Relaxed structures: P4/nmm BiOCl(001) on Fm-3m BaS(100)

5 cells of BiOCl(001) on 4 of BaS(100), with [2-10] along [011]; the film is strained by +3.8% and +3.8% in the plane and −5.5% along its normal. The learned potential PET-MAD placed the film on the substrate, for up to three pairs of terminations. DFT then relaxed up to 6 Å on each side of the interface, with the rest of the substrate held and the rest of the film rigid, and the same atoms of each slab alone.

The interface (24 Ba, 30 Bi, 30 Cl, 30 O and 24 S atoms), relaxed in r2SCAN+rVV10:
138
Lattice="9.034 0 0 0 9.034 0 0 0 51.2" pbc="T T F"
S 0.002 0.002 6.605
S 4.519 0.002 6.605
Ba 2.262 2.259 6.599
Ba 6.779 2.259 6.599
S 0.002 4.519 6.605
S 4.519 4.519 6.605
Ba 2.262 6.776 6.599
Ba 6.779 6.776 6.599
Ba 0.004 0.004 9.739
Ba 4.521 0.004 9.739
S 2.26 2.264 9.73
S 6.777 2.264 9.73
Ba 0.004 4.521 9.739
Ba 4.521 4.521 9.739
S 2.26 6.781 9.73
S 6.777 6.781 9.73
S 0 0 12.947
S 4.517 0 12.947
Ba 2.259 2.259 12.947
Ba 6.775 2.259 12.947
S 0 4.517 12.947
S 4.517 4.517 12.947
Ba 2.259 6.775 12.947
Ba 6.775 6.775 12.947
Ba 0 0 16.141
Ba 4.517 0 16.141
S 2.259 2.259 16.141
S 6.775 2.259 16.141
Ba 0 4.517 16.141
Ba 4.517 4.517 16.141
S 2.259 6.775 16.141
S 6.775 6.775 16.141
S 4.519 0 19.323
Ba 2.261 2.255 19.349
Ba 2.264 6.776 19.349
Ba 6.776 6.78 19.35
S 0.001 0 19.378
Ba 6.773 2.258 19.351
S 0.001 4.517 19.38
S 4.519 4.517 19.377
Ba 4.52 0 22.467
S 2.231 2.213 22.489
S 6.732 2.287 22.494
Ba 0.002 4.518 22.501
S 2.307 6.745 22.486
S 6.807 6.822 22.49
Ba 0.004 0 22.561
Ba 4.52 4.516 22.561
Cl 8.296 1.686 25.676
Cl 2.849 3.731 25.678
Cl 6.264 5.262 25.676
Cl 0.792 7.303 25.679
Cl 4.546 9.018 25.716
Bi 1.799 0.88 26.988
Bi 5.443 2.741 26.984
Bi 3.655 6.271 26.99
Bi 7.302 8.127 26.987
Bi 0.03 4.505 27.069
O 6.375 0.883 28.186
O 3.65 1.81 28.185
O 0.942 2.705 28.192
O 7.272 3.59 28.193
O 4.549 4.502 28.202
O 1.829 5.411 28.194
O 8.156 6.295 28.195
O 5.446 7.19 28.187
O 2.723 8.119 28.186
O 0.033 9.018 28.203
Bi 4.551 9.022 29.345
Bi 8.125 1.786 29.394
Bi 2.748 3.562 29.394
Bi 6.348 5.442 29.395
Bi 0.972 7.221 29.395
Cl 1.839 0.884 30.666
Cl 5.452 2.691 30.666
Cl 0.032 4.498 30.666
Cl 3.646 6.305 30.666
Cl 7.259 8.112 30.666
Cl 8.164 1.789 32.688
Cl 2.743 3.596 32.688
Cl 6.357 5.403 32.688
Cl 0.936 7.209 32.688
Cl 4.55 9.016 32.688
Bi 1.837 0.886 33.956
Bi 5.451 2.693 33.956
Bi 0.03 4.5 33.956
Bi 3.644 6.307 33.956
Bi 7.258 8.113 33.956
O 3.645 1.787 35.149
O 7.258 3.594 35.149
O 1.838 5.401 35.149
O 5.452 7.208 35.149
O 0.031 9.014 35.149
O 6.355 0.885 35.151
O 0.934 2.692 35.151
O 4.548 4.498 35.151
O 8.162 6.305 35.151
O 2.741 8.112 35.151
Bi 8.165 1.79 36.344
Bi 2.744 3.597 36.344
Bi 6.358 5.404 36.344
Bi 0.937 7.21 36.344
Bi 4.551 9.017 36.344
Cl 1.839 0.884 37.615
Cl 5.452 2.691 37.615
Cl 0.032 4.498 37.615
Cl 3.646 6.305 37.615
Cl 7.259 8.112 37.615
Cl 8.164 1.789 39.636
Cl 2.743 3.596 39.636
Cl 6.357 5.403 39.636
Cl 0.936 7.209 39.636
Cl 4.55 9.016 39.636
Bi 1.824 0.894 40.926
Bi 5.437 2.701 40.926
Bi 0.017 4.508 40.926
Bi 3.631 6.314 40.926
Bi 7.244 8.121 40.926
O 6.349 0.889 42.113
O 3.639 1.789 42.112
O 0.929 2.696 42.113
O 7.253 3.596 42.112
O 4.542 4.503 42.113
O 1.832 5.403 42.112
O 8.156 6.31 42.113
O 5.446 7.21 42.112
O 2.736 8.117 42.113
O 0.026 9.016 42.112
Bi 8.155 1.79 43.303
Bi 2.734 3.597 43.303
Bi 6.348 5.404 43.303
Bi 0.928 7.21 43.303
Bi 4.541 9.017 43.303
Cl 1.835 0.887 44.618
Cl 5.448 2.694 44.618
Cl 0.028 4.501 44.618
Cl 3.642 6.308 44.618
Cl 7.255 8.115 44.618

The strained slab of P4/nmm BiOCl(001) alone (30 Bi, 30 Cl and 30 O atoms), relaxed in r2SCAN+rVV10:
90
Lattice="9.034 0 0 0 9.034 0 0 0 32" pbc="T T F"
Cl 8.166 1.735 6.528
Cl 2.742 3.539 6.529
Cl 6.351 5.346 6.531
Cl 0.937 7.152 6.524
Cl 4.548 8.953 6.53
Bi 1.844 1 7.853
Bi 5.458 2.809 7.853
Bi 0.039 4.612 7.854
Bi 3.649 6.423 7.854
Bi 7.264 8.225 7.853
O 0.029 0.014 9.045
O 6.36 0.915 9.047
O 3.643 1.821 9.046
O 0.94 2.72 9.049
O 7.258 3.628 9.046
O 4.553 4.526 9.047
O 1.835 5.436 9.047
O 8.168 6.334 9.047
O 5.45 7.241 9.044
O 2.747 8.139 9.049
Bi 4.548 0.058 10.234
Bi 8.162 1.864 10.235
Bi 2.742 3.674 10.235
Bi 6.355 5.479 10.234
Bi 0.935 7.285 10.236
Cl 1.845 0.882 11.524
Cl 5.459 2.689 11.524
Cl 0.038 4.496 11.524
Cl 3.652 6.303 11.524
Cl 7.265 8.109 11.524
Cl 8.17 1.787 13.545
Cl 2.75 3.593 13.545
Cl 6.363 5.4 13.545
Cl 0.943 7.207 13.545
Cl 4.556 9.014 13.545
Bi 1.844 0.884 14.814
Bi 5.457 2.691 14.814
Bi 0.037 4.497 14.814
Bi 3.65 6.304 14.814
Bi 7.264 8.111 14.814
O 6.361 0.882 16.008
O 3.651 1.785 16.007
O 0.941 2.689 16.008
O 7.265 3.592 16.007
O 4.554 4.496 16.008
O 1.844 5.398 16.007
O 8.168 6.303 16.008
O 5.458 7.205 16.007
O 2.748 8.11 16.008
O 0.037 9.012 16.007
Bi 8.171 1.788 17.202
Bi 2.751 3.594 17.202
Bi 6.364 5.401 17.202
Bi 0.944 7.208 17.202
Bi 4.557 9.015 17.202
Cl 1.845 0.882 18.472
Cl 5.459 2.689 18.472
Cl 0.038 4.496 18.472
Cl 3.652 6.303 18.472
Cl 7.265 8.109 18.472
Cl 8.17 1.787 20.493
Cl 2.75 3.593 20.493
Cl 6.363 5.4 20.493
Cl 0.943 7.207 20.493
Cl 4.556 9.014 20.493
Bi 1.83 0.891 21.784
Bi 5.444 2.698 21.784
Bi 0.023 4.505 21.784
Bi 3.637 6.312 21.784
Bi 7.25 8.119 21.784
O 6.355 0.887 22.971
O 3.646 1.787 22.97
O 0.935 2.694 22.971
O 7.259 3.594 22.97
O 4.549 4.5 22.971
O 1.839 5.4 22.97
O 8.162 6.307 22.971
O 5.452 7.207 22.97
O 2.742 8.114 22.971
O 0.032 9.014 22.97
Bi 8.161 1.787 24.161
Bi 2.741 3.594 24.161
Bi 6.354 5.401 24.161
Bi 0.934 7.208 24.161
Bi 4.548 9.015 24.161
Cl 1.841 0.885 25.476
Cl 5.455 2.692 25.476
Cl 0.034 4.499 25.476
Cl 3.648 6.306 25.476
Cl 7.262 8.112 25.476
